Relaxed structures: Fm-3m Li2S(111) on P21/c BaO2H2(001)

4 cells of Li2S(111) on 1 of BaO2H2(001), with [1-21] along [100]; the film is strained by −2.7% and −3.4% in the plane and +1.3% along its normal. The learned potential PET-MAD placed the film on the substrate, for up to three pairs of terminations. DFT then relaxed up to 6 Å on each side of the interface, with the rest of the substrate held and the rest of the film rigid, and the same atoms of each slab alone.

The interface (16 Ba, 32 H, 48 Li, 32 O and 24 S atoms), relaxed in r2SCAN+rVV10:
152
Lattice="6.6983 0 0 0 7.7902 0 0 0 50.4" pbc="T T F"
Ba 0.296 3.865 6.904
H 3.626 4.012 7.074
O 2.831 3.449 7.171
H 2.412 5.718 7.166
O 5.083 5.296 7.361
Ba 3.433 0.975 7.534
O 5.992 1.445 7.462
O 1.814 6.317 7.633
H 0.137 1.226 7.891
H 4.5 5.841 7.911
H 3.015 6.612 8.812
H 5.286 2.004 9.234
O 3.842 6.791 9.33
O 1.494 1.167 9.383
Ba 6.557 6.752 9.402
H 1.089 2.044 9.482
H 6.119 3.701 9.544
O 0.354 3.96 9.57
O 4.639 2.253 9.917
Ba 2.958 4.277 10.071
Ba 3.236 0.403 11.452
O 1.503 6.209 11.608
O 5.846 0.046 11.964
H 5.089 6.041 11.958
H 0.059 7.479 11.987
Ba 6.333 2.765 12.1
O 4.71 5.148 12.086
H 0.907 5.743 12.221
O 2.302 2.829 12.307
H 3.117 2.742 12.862
H 6.002 5.048 13.286
O 0.118 4.962 13.84
H 1.514 2.047 13.927
Ba 2.786 5.025 14.047
O 4.409 2.642 14.062
H 2.362 0.311 14.16
H 4.03 1.75 14.189
O 3.273 7.744 14.183
O 0.907 1.574 14.528
Ba 5.877 7.395 14.75
Ba 6.188 3.5 16.02
O 4.459 5.469 16.242
O 2.094 3.849 16.587
H 3.004 4.206 16.61
H 1.336 5.645 16.581
Ba 2.58 1.13 16.723
O 0.957 6.537 16.709
H 3.852 5.943 16.843
O 5.248 1.067 16.93
H 6.063 1.153 17.484
H 2.249 6.637 17.908
H 4.46 1.848 18.549
O 3.064 6.724 18.463
O 0.657 1.253 18.684
Ba 5.732 6.66 18.67
H 0.278 2.146 18.812
H 5.308 3.584 18.783
O 6.219 3.941 18.806
O 3.836 2.325 19.125
Ba 2.155 4.282 19.335
Ba 2.388 0.398 20.681
O 5.013 0.121 21.017
O 0.67 6.181 21.032
H 4.297 6.028 21.103
H 5.957 7.69 21.078
O 3.971 5.132 21.276
H 6.656 5.568 21.254
Ba 5.526 2.831 21.431
O 1.554 2.876 21.461
H 2.299 2.696 22.079
H 0.835 1.864 23.123
O 3.543 2.636 23.337
Ba 2.093 4.894 23.265
O 0.255 1.133 23.368
H 3.428 1.69 23.531
Ba 5.353 7.029 23.531
O 2.81 7.474 23.473
H 1.941 0.116 23.602
O 6.246 4.551 23.558
H 5.495 4.047 23.905
Li 0.054 1.303 25.279
Li 3.37 2.888 25.307
Li 3.021 7.178 25.435
Li 6.527 4.845 25.516
S 4.255 5.05 26.119
S 0.888 6.91 26.214
S 4.422 1.069 26.288
S 1.099 3.082 26.306
Li 5.481 3.028 27.118
Li 2.106 5.028 27.12
Li 5.421 6.932 27.136
Li 2.114 1.122 27.151
Li 4.357 1.098 28.733
Li 1.015 3.064 28.735
Li 4.325 4.998 28.704
Li 0.972 6.944 28.715
S 2.107 1.098 29.58
S 5.456 3.061 29.564
S 2.11 5.011 29.581
S 5.449 6.935 29.582
Li 6.569 1.105 30.429
Li 3.22 3.053 30.429
Li 6.569 5 30.429
Li 3.22 6.948 30.429
Li 2.108 1.104 32.051
Li 5.457 3.051 32.051
Li 2.108 4.999 32.051
Li 5.457 6.946 32.051
S 6.57 1.104 32.895
S 3.221 3.052 32.895
S 6.57 4.999 32.895
S 3.221 6.947 32.895
Li 4.336 1.105 33.74
Li 0.987 3.053 33.74
Li 4.336 5 33.74
Li 0.987 6.948 33.74
Li 6.574 1.104 35.362
Li 3.224 3.051 35.362
Li 6.574 4.999 35.362
Li 3.224 6.946 35.362
S 4.338 1.104 36.206
S 0.989 3.052 36.206
S 4.338 4.999 36.206
S 0.989 6.947 36.206
Li 2.103 1.105 37.051
Li 5.452 3.053 37.051
Li 2.103 5 37.051
Li 5.452 6.948 37.051
Li 4.341 1.104 38.673
Li 0.992 3.051 38.673
Li 4.341 4.999 38.673
Li 0.992 6.946 38.673
S 2.107 1.104 39.499
S 5.456 3.051 39.499
S 2.107 4.999 39.499
S 5.456 6.947 39.499
Li 6.571 1.103 40.352
Li 3.221 3.051 40.352
Li 6.571 4.998 40.352
Li 3.221 6.946 40.352
Li 2.103 1.109 41.953
Li 5.452 3.056 41.953
Li 2.103 5.004 41.953
Li 5.452 6.951 41.953
S 6.57 1.106 42.832
S 3.221 3.054 42.832
S 6.57 5.001 42.832
S 3.221 6.949 42.832
Li 4.337 1.106 43.55
Li 0.988 3.054 43.55
Li 4.337 5.001 43.55
Li 0.988 6.949 43.55

The strained slab of Fm-3m Li2S(111) alone (48 Li and 24 S atoms), relaxed in r2SCAN+rVV10:
72
Lattice="6.6983 0 0 0 7.7902 0 0 0 32" pbc="T T F"
Li 6.574 1.112 7.005
Li 3.224 3.056 7.006
Li 6.574 5.005 7.01
Li 3.225 6.951 7.008
S 4.34 1.107 7.721
S 0.99 3.058 7.722
S 4.338 5.004 7.723
S 0.99 6.952 7.722
Li 2.105 1.108 8.597
Li 5.454 3.056 8.596
Li 2.106 5.003 8.594
Li 5.455 6.951 8.593
Li 4.343 1.108 10.194
Li 0.994 3.056 10.194
Li 4.342 5.004 10.196
Li 0.993 6.95 10.196
S 2.107 1.107 11.047
S 5.456 3.055 11.047
S 2.107 5.002 11.048
S 5.456 6.95 11.048
Li 6.568 1.107 11.873
Li 3.219 3.054 11.873
Li 6.568 5.002 11.873
Li 3.219 6.949 11.873
Li 2.108 1.105 13.496
Li 5.457 3.053 13.496
Li 2.108 5 13.496
Li 5.457 6.948 13.496
S 6.57 1.106 14.34
S 3.221 3.053 14.34
S 6.57 5.001 14.34
S 3.221 6.949 14.34
Li 4.336 1.107 15.184
Li 0.986 3.054 15.184
Li 4.336 5.002 15.184
Li 0.986 6.949 15.184
Li 6.573 1.105 16.807
Li 3.224 3.053 16.807
Li 6.573 5 16.807
Li 3.224 6.948 16.807
S 4.338 1.106 17.651
S 0.988 3.053 17.651
S 4.338 5.001 17.651
S 0.988 6.949 17.651
Li 2.103 1.107 18.495
Li 5.452 3.054 18.495
Li 2.103 5.002 18.495
Li 5.452 6.949 18.495
Li 4.341 1.105 20.118
Li 0.991 3.053 20.118
Li 4.341 5 20.118
Li 0.991 6.948 20.118
S 2.106 1.105 20.944
S 5.455 3.053 20.944
S 2.106 5 20.944
S 5.455 6.948 20.944
Li 6.57 1.105 21.796
Li 3.221 3.053 21.796
Li 6.57 5 21.796
Li 3.221 6.948 21.796
Li 2.103 1.11 23.398
Li 5.452 3.058 23.398
Li 2.103 5.005 23.398
Li 5.452 6.953 23.398
S 6.57 1.108 24.277
S 3.221 3.055 24.277
S 6.57 5.003 24.277
S 3.221 6.95 24.277
Li 4.337 1.108 24.995
Li 0.987 3.055 24.995
Li 4.337 5.003 24.995
Li 0.987 6.95 24.995
